Relaxed structures from a DFT study of atomic H adsorbed on fluorinated β-Ga2O3(010), with 2.9 terminal F and 8.7 bridging F per nm²

They can include metastable forms and reference structures, such as a clean host or a free molecule. Learned potentials proposed many of the starting structures, and made any amorphous part.

A slab (F32Ga48HO56, net moment 1 μB), relaxed in r2SCAN+rVV10 with the first 48 atoms held:
137
Lattice="11.595 0 0 -2.9132 11.8541 0 0 0 27" pbc="T T F"
F 0.421 1.846 5.002
F 6.207 1.847 5.006
F 2.45 10.017 5.001
F 8.243 10.016 5
F 1.438 5.93 5.186
F 7.235 5.929 5.186
F 4.337 5.929 5.371
F 10.134 5.93 5.371
Ga 0.072 5.023 6.224
Ga 5.868 5.022 6.224
Ga 2.802 6.839 6.224
Ga 8.6 6.838 6.224
F 1.545 0.019 6.572
F 7.342 0.02 6.572
Ga 1.179 1.976 6.566
Ga 6.975 1.976 6.567
O 1.456 3.825 6.609
F 4.438 3.794 6.647
O 7.253 3.825 6.608
F 10.237 3.793 6.646
O 1.418 8.035 6.608
O 7.216 8.034 6.609
F -1.565 8.067 6.646
F 4.232 8.066 6.645
Ga 1.692 9.885 6.566
Ga 7.489 9.884 6.566
F 1.327 11.842 6.574
F 7.125 11.844 6.573
O 0.003 5.939 7.832
O 2.871 5.923 7.832
O 5.801 5.938 7.832
O 8.669 5.922 7.832
O 2.711 2.022 7.922
O 8.508 2.022 7.923
Ga 2.882 4.02 7.894
Ga 8.68 4.019 7.893
Ga -0.009 7.841 7.893
Ga 5.79 7.84 7.894
O 0.161 9.838 7.921
O 5.959 9.839 7.92
Ga 4.268 1.071 8.055
Ga 10.066 1.071 8.054
O 0.104 1.823 8.086
O 5.9 1.823 8.087
O 2.77 10.037 8.085
O 8.567 10.038 8.085
Ga -1.396 10.79 8.053
Ga 4.402 10.79 8.053
Ga 5.762 4.849 9.318
Ga -0.037 4.856 9.325
Ga 2.901 7.012 9.321
Ga 8.703 7.007 9.324
O 4.154 3.973 9.383
O 9.956 3.968 9.38
O -1.29 7.893 9.379
O 4.506 7.906 9.387
O 7.334 3.846 9.482
O 1.537 3.855 9.481
O 1.332 8.016 9.48
O 7.124 8.016 9.492
Ga 7.336 9.998 9.541
O 10.058 0.047 9.591
O 4.27 0.059 9.598
Ga 1.339 1.862 9.558
Ga 7.137 1.855 9.558
Ga 1.537 10.002 9.561
O -1.389 11.805 9.587
O 4.411 11.79 9.6
Ga 2.972 4.083 10.892
Ga 8.792 4.066 10.895
O 0.067 5.88 10.872
O 5.851 5.872 10.877
O 2.834 6.011 10.884
O 8.596 5.983 10.871
Ga -0.121 7.787 10.893
Ga 5.666 7.778 10.892
O 2.778 2.08 10.996
O 8.589 2.071 10.998
O 0.088 9.778 10.998
Ga 4.356 1.085 11.139
Ga 10.159 1.066 11.135
O 0.162 1.956 11.084
O 5.969 1.956 11.087
O 5.888 9.764 11.064
O 2.702 9.887 11.105
O 8.531 9.886 11.054
Ga -1.469 10.798 11.13
Ga 4.301 10.774 11.138
O 4.203 4.082 12.369
O 10.016 4.127 12.389
Ga 5.848 4.782 12.357
Ga 0.054 4.879 12.413
Ga 2.824 7.026 12.41
Ga 8.634 6.961 12.415
O -1.349 7.749 12.386
O 1.611 3.931 12.541
O 7.426 3.892 12.532
O 4.479 7.774 12.451
Ga 7.299 9.94 12.501
O 1.433 0.007 12.643
O 4.321 0.004 12.65
Ga 1.434 1.921 12.557
Ga 7.246 1.909 12.557
O 1.263 7.963 12.564
O 7.085 7.953 12.597
Ga 1.397 9.955 12.564
O 4.343 11.848 12.649
O 7.187 11.825 12.643
F -0.114 2.147 13.809
F 5.685 2.129 13.811
F 8.732 9.721 13.849
O 2.828 2.126 13.868
O 8.652 2.095 13.877
Ga 8.942 3.948 13.905
Ga 3.122 3.972 13.892
F 5.857 5.819 13.884
F 8.554 5.903 13.913
F 0.099 5.953 13.906
F 2.827 5.95 13.903
Ga 5.638 7.729 13.892
Ga -0.272 7.906 13.906
F 2.993 9.723 13.881
O -0.01 9.758 13.869
O 5.822 9.749 14.011
Ga 4.2 0.944 14.25
Ga 10.055 0.933 14.239
Ga -1.398 10.952 14.257
Ga 4.263 11.053 14.293
H 6.285 9.842 14.863
F 8.604 11.849 15.116
F 5.687 0.042 15.172
F 2.837 0.021 15.302
F 5.694 11.824 15.308
F 3.87 4.1 15.465
F 9.709 4.072 15.468
F -1.063 7.779 15.459
F 5.434 7.762 15.622

A slab (F32Ga48HO56, net moment 1 μB), relaxed in r2SCAN+rVV10 with the first 48 atoms held:
137
Lattice="11.595 0 0 -2.9132 11.8541 0 0 0 27" pbc="T T F"
F 0.421 1.846 5.002
F 6.207 1.847 5.006
F 2.45 10.017 5.001
F 8.243 10.016 5
F 1.438 5.93 5.186
F 7.235 5.929 5.186
F 4.337 5.929 5.371
F 10.134 5.93 5.371
Ga 0.072 5.023 6.224
Ga 5.868 5.022 6.224
Ga 2.802 6.839 6.224
Ga 8.6 6.838 6.224
F 1.545 0.019 6.572
F 7.342 0.02 6.572
Ga 1.179 1.976 6.566
Ga 6.975 1.976 6.567
O 1.456 3.825 6.609
F 4.438 3.794 6.647
O 7.253 3.825 6.608
F 10.237 3.793 6.646
O 1.418 8.035 6.608
O 7.216 8.034 6.609
F -1.565 8.067 6.646
F 4.232 8.066 6.645
Ga 1.692 9.885 6.566
Ga 7.489 9.884 6.566
F 1.327 11.842 6.574
F 7.125 11.844 6.573
O 0.003 5.939 7.832
O 2.871 5.923 7.832
O 5.801 5.938 7.832
O 8.669 5.922 7.832
O 2.711 2.022 7.922
O 8.508 2.022 7.923
Ga 2.882 4.02 7.894
Ga 8.68 4.019 7.893
Ga -0.009 7.841 7.893
Ga 5.79 7.84 7.894
O 0.161 9.838 7.921
O 5.959 9.839 7.92
Ga 4.268 1.071 8.055
Ga 10.066 1.071 8.054
O 0.104 1.823 8.086
O 5.9 1.823 8.087
O 2.77 10.037 8.085
O 8.567 10.038 8.085
Ga -1.396 10.79 8.053
Ga 4.402 10.79 8.053
Ga 5.772 4.832 9.3
Ga -0.033 4.859 9.326
Ga 2.897 7.029 9.296
Ga 8.705 7.002 9.324
O 4.164 3.955 9.375
O 9.964 3.962 9.376
O -1.293 7.898 9.376
O 4.505 7.907 9.371
O 1.536 3.843 9.486
O 7.343 3.834 9.482
O 1.327 8.027 9.48
O 7.135 8.019 9.483
O 4.269 0.07 9.601
O 10.059 0.054 9.596
Ga 7.143 1.849 9.563
Ga 1.327 1.858 9.57
Ga 1.528 10.012 9.562
Ga 7.345 10.005 9.568
O -1.39 11.808 9.594
O 4.403 11.79 9.6
O 5.873 5.87 10.839
O 2.799 5.992 10.832
Ga 8.808 4.049 10.894
Ga 2.988 4.08 10.872
O 0.059 5.891 10.87
O 8.611 5.968 10.866
Ga -0.137 7.811 10.894
Ga 5.683 7.781 10.862
O 2.796 2.099 11.04
O 8.599 2.058 11.005
O 0.071 9.805 11
O 5.874 9.761 11.044
Ga 4.37 1.089 11.141
O 0.175 1.941 11.109
O 5.984 1.959 11.107
O 2.689 9.898 11.105
O 8.498 9.921 11.105
Ga 4.299 10.772 11.141
Ga 10.169 1.047 11.157
Ga -1.496 10.817 11.154
Ga 5.902 4.814 12.329
Ga 2.76 7.048 12.319
O 10.041 4.093 12.38
O 4.228 4.17 12.372
Ga 0.057 4.886 12.402
Ga 8.62 6.969 12.397
O 4.438 7.692 12.366
O -1.374 7.776 12.376
O 7.448 3.888 12.537
O 7.064 7.939 12.538
O 1.214 7.976 12.526
Ga 1.455 1.943 12.6
Ga 7.274 1.884 12.578
O 1.613 3.924 12.55
Ga 7.225 9.92 12.595
Ga 1.394 9.975 12.572
O 1.477 0.045 12.67
O 4.319 0.029 12.66
O 4.354 11.826 12.664
O 7.19 11.813 12.672
F -0.091 2.137 13.849
F 5.713 2.167 13.848
F 6.02 5.916 13.837
F 2.634 5.969 13.818
Ga 5.554 7.804 13.818
F 2.956 9.682 13.847
F 8.758 9.722 13.848
O 8.682 2.095 13.881
Ga 8.973 3.94 13.899
Ga 3.135 4.054 13.853
F 8.626 5.91 13.897
F 0.031 5.956 13.896
Ga -0.306 7.921 13.897
O -0.012 9.766 13.879
O 2.908 2.232 13.999
O 5.759 9.61 14.026
Ga 4.272 0.944 14.267
Ga 10.064 0.901 14.271
Ga 4.392 10.911 14.271
Ga -1.393 10.96 14.271
F 11.589 0.002 15.142
F 2.875 11.852 15.121
F 2.892 0.041 15.29
F 4.068 4.738 15.321
H 4.331 6.03 15.343
F 5.777 11.814 15.286
F 4.54 7.073 15.358
F 9.67 4.087 15.495
F -1.01 7.782 15.492
